Relaxed surfaces of ZnZrNb2O8 (C2/c)

Miller indices refer to the conventional cell with roughly a = 9.6 Å, b = 11.4 Å, c = 5.1 Å, beta = 91.2°. A slab's termination, or an adsorbate's site, needn't be the most stable one. Unless it was free, the lattice is the bulk crystal's, which may come from another functional.

A (311) slab (20 Nb, 80 O, 10 Zn and 10 Zr atoms), relaxed in r2SCAN:
120
Lattice="9.0348 0 0 3.7827 11.5317 0 0 0 28.5927" pbc="T T F"
O 2.377 1.669 6.536
O 5.789 0.443 6.774
Zn 4.046 1.004 6.755
O 6.366 3.842 7.21
O 8.802 0.228 7.915
O 9.182 3.186 7.966
Nb 6.842 0.046 8.205
Zr 1.438 1.633 8.193
O 11.102 9.767 8.219
O 3.368 0.187 8.481
Nb 7.426 3.515 8.528
O 5.923 9.062 8.624
O 8.539 6.899 8.935
Zr 4.012 9.87 8.959
O 6.962 1.813 9.258
O 2.686 2.774 9.409
O 3.675 7.848 9.545
Nb 7.191 7.928 9.532
O 9.559 11.339 9.834
O 1.318 0.064 9.881
O 7.287 4.83 9.917
Zn 9.271 5.44 10.242
Nb 7.017 11.081 10.187
O 2.195 5.398 10.348
O 8.075 9.385 10.326
O 12.085 10.189 10.696
O 5.221 3.262 10.825
Nb 3.337 3.8 10.783
Zn 10.099 9.639 10.836
O 6.403 7.188 11.009
O 9.439 3.448 11.075
Nb 3.106 7.063 11.067
O 3.826 0.875 11.3
Zr 6.024 1.341 11.323
O 4.377 5.508 11.4
O 10.418 7.828 11.424
Zr 6.38 5.101 11.738
O 5.81 10.13 11.696
O 8.007 1.072 11.775
Nb 4.152 11.109 12.042
O 8.519 5.88 12.076
O 4.105 8.008 12.424
O 9.699 10.842 12.384
O 2.88 3.322 12.492
Nb 9.041 2.742 12.664
O 7.162 3.453 12.695
Zn 6.197 8.388 12.748
O 1.257 1.159 12.768
O 8.172 8.492 13.131
Zn 3.233 1.274 13.306
O 5.278 1.676 13.277
O 2.262 6.281 13.303
Nb 9.399 6.98 13.29
O 6.291 6.273 13.557
O 3.478 10.387 13.58
O 9.79 3.897 13.984
Nb 9.014 10.166 13.966
O 7.339 10.994 14.117
O 10.435 8.612 14.203
Zr 2.856 4.529 14.284
Zr 3.395 8.21 14.308
O 4.852 4.127 14.39
O 7.947 1.746 14.476
Nb 6.272 2.574 14.627
O 5.496 8.843 14.608
O 2.773 2.352 15.013
O 8.995 6.467 15.035
Nb 5.887 5.759 15.302
O 3.989 6.458 15.289
O 10.008 11.064 15.316
Zn 12.054 11.466 15.286
O 7.114 4.247 15.462
O 1.212 0.049 15.825
Zn 9.09 4.352 15.845
O 8.125 9.286 15.897
Nb 6.246 9.997 15.929
O 3.372 9.418 16.101
O 5.588 1.898 16.209
O 2.146 4.731 16.169
O 6.768 6.86 16.517
Nb 2.1 1.63 16.551
O 3.497 0.136 16.818
O 9.476 2.609 16.897
Zr 8.906 7.639 16.854
O 4.868 4.912 17.168
O 10.91 7.231 17.193
O 7.677 0.333 17.293
Zr 9.263 11.399 17.27
Nb 3.145 5.677 17.526
O 5.847 9.291 17.517
O 8.884 5.551 17.584
Zn 5.188 3.1 17.757
Nb 11.949 8.94 17.81
O 10.066 9.477 17.767
O 3.201 2.55 17.897
O 4.057 7.342 18.245
O 7.212 3.354 18.267
Nb 8.27 1.658 18.406
Zn 6.015 7.299 18.351
O 1.15 1.144 18.712
O 7.999 7.91 18.676
O 5.728 1.401 18.758
O 2.577 4.892 19.048
Nb 8.095 4.811 19.061
O 3.566 9.965 19.184
O 8.324 10.927 19.335
Zr 2.239 2.87 19.633
O 6.747 5.84 19.658
O 9.364 3.677 19.969
O 8.136 1.021 20.112
Nb 7.86 9.225 20.065
Nb 4.662 1.162 20.388
O 4.184 2.972 20.373
Zr 4.814 11.107 20.399
O 6.104 9.553 20.627
O 2.702 0.98 20.678
O 8.921 8.897 21.383
Zn 7.458 0.204 21.838
O 5.715 0.765 21.819
O 3.875 11.071 22.057
